Relaxed point defects in Mn3C2 (R-3c)

Each is one defect in a periodic cell, named by the atoms that it adds and removes. Nearby atoms may have rearranged, and its site needn't be the most stable one. Unless it was free, the lattice is the bulk crystal's, which may come from another functional.

One interstitial C atom (C33Mn48, net moment 107.4 μB), relaxed in r2SCAN with the lattice free:
81
Lattice="5.0062 8.6711 0 5.0062 -8.6711 0 0 5.7807 -8.8344" pbc="T T T"
C 4.994 -0.001 -8.66
C 2.489 4.333 -8.666
C 7.499 4.334 -8.666
C 4.993 8.672 -8.666
Mn 5.91 -1.443 -7.751
Mn 3.287 -0.074 -7.751
Mn 5.784 1.514 -7.751
Mn 3.424 2.882 -7.755
Mn 8.288 5.869 -7.755
Mn 3.269 8.588 -7.755
Mn 8.406 2.9 -7.697
Mn 0.794 4.264 -7.697
Mn 5.792 4.265 -7.745
Mn 3.283 5.845 -7.745
Mn 5.906 7.228 -7.745
Mn 5.781 10.174 -7.697
C 4.996 -2.86 -6.819
C 2.517 1.426 -6.819
C 7.468 1.43 -6.819
C 4.994 5.779 -6.811
C 4.993 2.892 -6.481
C 2.493 7.224 -6.481
C 7.495 7.223 -6.481
C 4.994 11.56 -6.309
Mn 4.194 -1.487 -5.537
Mn 6.68 0.049 -5.537
Mn 4.107 1.434 -5.537
Mn 1.871 2.822 -5.53
Mn 6.668 2.8 -5.521
Mn 4.218 4.408 -5.528
Mn 9.116 4.554 -5.53
Mn 1.576 5.82 -5.521
Mn 6.569 5.794 -5.528
Mn 4.194 7.136 -5.528
Mn 6.737 8.719 -5.521
Mn 3.994 9.962 -5.53
C 4.994 11.56 -4.848
C 4.994 -0.001 -4.586
C 7.444 4.344 -4.603
C 2.525 4.375 -4.603
C 5.011 8.619 -4.603
C 4.97 -2.861 -4.255
C 2.529 1.449 -4.255
C 7.482 1.408 -4.255
C 4.994 5.779 -4.244
Mn 5.881 -4.396 -3.405
Mn 0.744 1.427 -3.405
Mn 8.356 2.965 -3.405
Mn 3.261 -2.945 -3.298
Mn 5.785 -1.377 -3.317
Mn 3.407 0.001 -3.317
Mn 8.409 -0.03 -3.298
Mn 5.789 1.371 -3.317
Mn 3.31 2.971 -3.298
Mn 5.909 4.337 -3.303
Mn 3.286 5.708 -3.303
Mn 5.786 7.293 -3.303
C 7.494 -1.454 -2.37
C 2.485 -1.441 -2.37
C 5.001 2.891 -2.37
C 4.994 -5.782 -2.285
C 2.495 4.337 -2.052
C 7.492 4.337 -2.052
C 4.994 8.664 -2.052
C 4.994 -0.001 -2.041
Mn 4.179 -4.407 -1.112
Mn 6.708 -2.829 -1.113
Mn 4.077 -1.446 -1.11
Mn 1.688 -0.072 -1.113
Mn 6.703 -0.073 -1.11
Mn 4.201 1.515 -1.11
Mn 9.216 1.497 -1.112
Mn 1.585 2.907 -1.112
Mn 6.585 2.897 -1.113
Mn 4.205 4.271 -1.091
Mn 6.695 5.851 -1.091
Mn 4.081 7.217 -1.091
C 4.999 -2.888 -0.189
C 2.491 1.438 -0.189
C 7.491 1.447 -0.189
C 4.994 5.779 -0.117
